Relaxed structures from a DFT study of the aqueous equilibrium [Cu(H2O)6]²⁺ + CH5N ⇌ [Cu(CH5N)(H2O)5]²⁺ + H2O; ligand, in any protonation state: methylamine

They can include metastable forms and fragments. Learned potentials proposed many of the starting structures.

A dissolved species (1 C, 1 Cu, 15 H, 1 N and 5 O atoms, charge +2, doublet), relaxed in B3LYP-D4 in a continuum of water:
23
pbc="F F F"
Cu -0.388 -0.334 0.006
C 1.597 1.879 0.028
N 0.916 0.883 0.878
H 2.199 1.364 -0.731
H 2.255 2.521 0.633
H 0.848 2.505 -0.474
H 0.399 1.359 1.623
H 1.609 0.295 1.35
O -1.786 -1.612 -0.725
O 0.978 -1.946 -0.096
O -1.893 1.14 -0.027
O -1.093 -1.003 2.103
O 0.093 0.207 -2.182
H -1.412 -2.32 -1.276
H -2.459 -1.177 -1.274
H 1.294 -2.227 0.778
H 1.782 -1.733 -0.599
H -1.629 1.935 -0.519
H -2.13 1.457 0.86
H -0.393 -1.111 2.766
H -1.539 -1.864 2.072
H 1.036 0.236 -2.413
H -0.286 -0.456 -2.781

A dissolved species (1 C, 1 Cu, 13 H, 1 N and 4 O atoms, charge +2, doublet), relaxed in B3LYP-D4 in a continuum of water:
20
pbc="F F F"
Cu -0.076 0.543 0.02
C 1.323 -1.92 0.719
N 0.123 -1.426 0.011
H 1.373 -3.019 0.679
H 2.221 -1.5 0.247
H 1.283 -1.598 1.769
H -0.724 -1.826 0.426
H 0.137 -1.734 -0.966
O -0.013 2.547 0.197
O 1.256 0.77 -1.541
O -0.846 0.541 1.936
O -2.013 0.57 -1.058
H 0.044 3.031 -0.645
H -0.767 2.93 0.676
H 0.907 0.426 -2.382
H 2.097 0.3 -1.404
H -1.71 0.096 1.991
H -0.282 0.08 2.581
H -2.16 1.363 -1.598
H -2.172 -0.176 -1.658

A dissolved species (1 C, 1 Cu, 15 H, 1 N and 5 O atoms, charge +2, doublet), relaxed in B3LYP-D4 in a continuum of water:
23
pbc="F F F"
Cu -0.47 0.159 0.015
C 2.351 -0.778 0.11
N 1.23 -0.468 -0.799
H 2.61 0.118 0.689
H 3.233 -1.106 -0.46
H 2.052 -1.577 0.8
H 1.515 0.256 -1.466
H 0.999 -1.292 -1.362
O -1.252 -1.795 0.169
O -1.395 0.344 -2.085
O 0.196 0.056 2.229
O 0.152 2.174 0.041
O -2.235 0.814 0.779
H -2.11 0.999 -2.121
H -0.589 0.131 2.794
H -2.492 1.698 0.47
H -1.328 -2.239 -0.692
H 0.504 2.492 -0.806
H 0.632 -0.761 2.518
H -0.785 0.607 -2.793
H 0.866 2.318 0.685
H -0.695 -2.382 0.708
H -2.987 0.232 0.577

A dissolved species (1 C, 1 Cu, 15 H, 1 N and 5 O atoms, charge +2, doublet), relaxed in B3LYP-D4 in a continuum of water:
23
pbc="F F F"
Cu -0.044 0.482 0.162
C 0.439 -2.158 -1.178
N 0.12 -1.499 0.104
H 0.496 -3.25 -1.047
H -0.341 -1.924 -1.913
H 1.403 -1.789 -1.548
H -0.765 -1.865 0.47
H 0.827 -1.741 0.804
O -0.491 0.419 2.24
O -0.177 2.497 0.34
O 2.201 0.708 0.58
O 0.37 0.868 -1.879
O -2.265 0.405 -0.39
H -1.247 -0.149 2.462
H 0.245 0.083 2.778
H -0.769 2.786 1.054
H -0.491 2.94 -0.465
H 2.598 0.003 1.116
H 2.398 1.526 1.064
H -0.251 0.428 -2.482
H 1.249 0.56 -2.153
H -2.79 1.095 0.046
H -2.714 -0.425 -0.166

A dissolved species (1 C, 1 Cu, 13 H, 1 N and 4 O atoms, charge +2, doublet), relaxed in B3LYP-D4 in a continuum of water:
20
pbc="F F F"
Cu -0.071 0.501 -0.022
C 1.231 -2.031 0.67
N 0.042 -1.475 -0.01
H 1.215 -3.131 0.643
H 2.139 -1.672 0.167
H 1.241 -1.695 1.715
H -0.814 -1.824 0.432
H 0.01 -1.792 -0.984
O 0.029 2.507 0.095
O 1.235 0.575 -1.611
O -0.787 0.562 1.917
O -2.062 0.544 -1.001
H 0.004 2.981 -0.754
H -0.678 2.897 0.638
H 2.031 0.025 -1.511
H 1.562 1.462 -1.839
H -1.655 0.131 2.007
H -0.211 0.107 2.556
H -2.292 1.409 -1.375
H -2.169 -0.083 -1.735

A dissolved species (1 C, 1 Cu, 13 H, 1 N and 4 O atoms, charge +2, doublet), relaxed in B3LYP-D4 in a continuum of water:
20
pbc="F F F"
Cu -0.074 0.541 0.021
C 1.325 -1.927 0.714
N 0.121 -1.429 0.015
H 1.374 -3.025 0.669
H 2.221 -1.506 0.238
H 1.292 -1.61 1.765
H -0.724 -1.826 0.438
H 0.125 -1.738 -0.961
O -0.016 2.547 0.182
O 1.256 0.766 -1.54
O -0.827 0.547 1.943
O -2.019 0.558 -1.041
H 0.023 3.02 -0.666
H -0.761 2.934 0.673
H 0.889 0.473 -2.392
H 2.081 0.262 -1.431
H -1.688 0.099 2.01
H -0.253 0.091 2.583
H -2.197 1.377 -1.53
H -2.149 -0.155 -1.688

A dissolved species with 12 outer waters (1 C, 1 Cu, 39 H, 1 N and 17 O atoms, charge +2, doublet), relaxed in B3LYP-D4 in a continuum of water:
59
pbc="F F F"
Cu -0.048 0.351 0.003
C 2.231 2.242 -0.388
N 1.234 1.78 0.595
H 2.802 1.383 -0.761
H 2.927 2.964 0.067
H 1.719 2.721 -1.23
H 0.674 2.57 0.924
H 1.715 1.411 1.42
O -1.409 -1.074 -0.56
O 1.359 -1.1 0.259
O -1.552 1.696 -0.233
O -0.609 0.137 2.403
O 0.416 0.416 -2.456
H -1.017 -1.937 -0.849
H -1.887 -0.733 -1.36
H 2.152 -0.812 0.794
H 1.683 -1.436 -0.615
H -1.358 2.411 -0.894
H -1.711 2.149 0.635
H 0.141 -0.127 2.986
H -1.244 -0.61 2.425
H 0.933 -0.411 -2.556
H -0.488 0.197 -2.774
O 0.202 -3.324 1.492
H 0.646 -2.52 1.135
H -0.701 -3.009 1.716
O 1.544 -0.647 3.951
H 1.66 -0.269 4.836
H 1.488 -1.632 4.073
O -0.351 -3.514 -1.232
H -0.941 -4.205 -1.569
H -0.159 -3.745 -0.294
O -1.173 3.58 -2.137
H -1.126 4.516 -1.896
H -0.401 3.401 -2.736
O 0.826 2.756 -3.766
H 0.82 1.862 -3.339
H 1.701 3.124 -3.573
O 1.397 -3.347 3.967
H 0.946 -3.435 3.09
H 0.783 -3.735 4.609
O -3.376 2.347 -3.24
H -4.147 2.509 -2.675
H -2.652 2.893 -2.851
O -2.282 -0.105 -2.917
H -2.627 -0.704 -3.596
H -2.752 0.763 -3.042
O 1.72 -2.049 -2.237
H 2.494 -2.496 -2.61
H 1.045 -2.744 -2.061
O 3.266 -0.234 1.893
H 2.758 -0.376 2.732
H 4.066 -0.774 1.978
O -1.717 2.6 2.303
H -2.592 2.626 2.717
H -1.343 1.711 2.531
O -2.255 -2.026 1.875
H -3.163 -2.288 2.088
H -2.264 -1.699 0.948
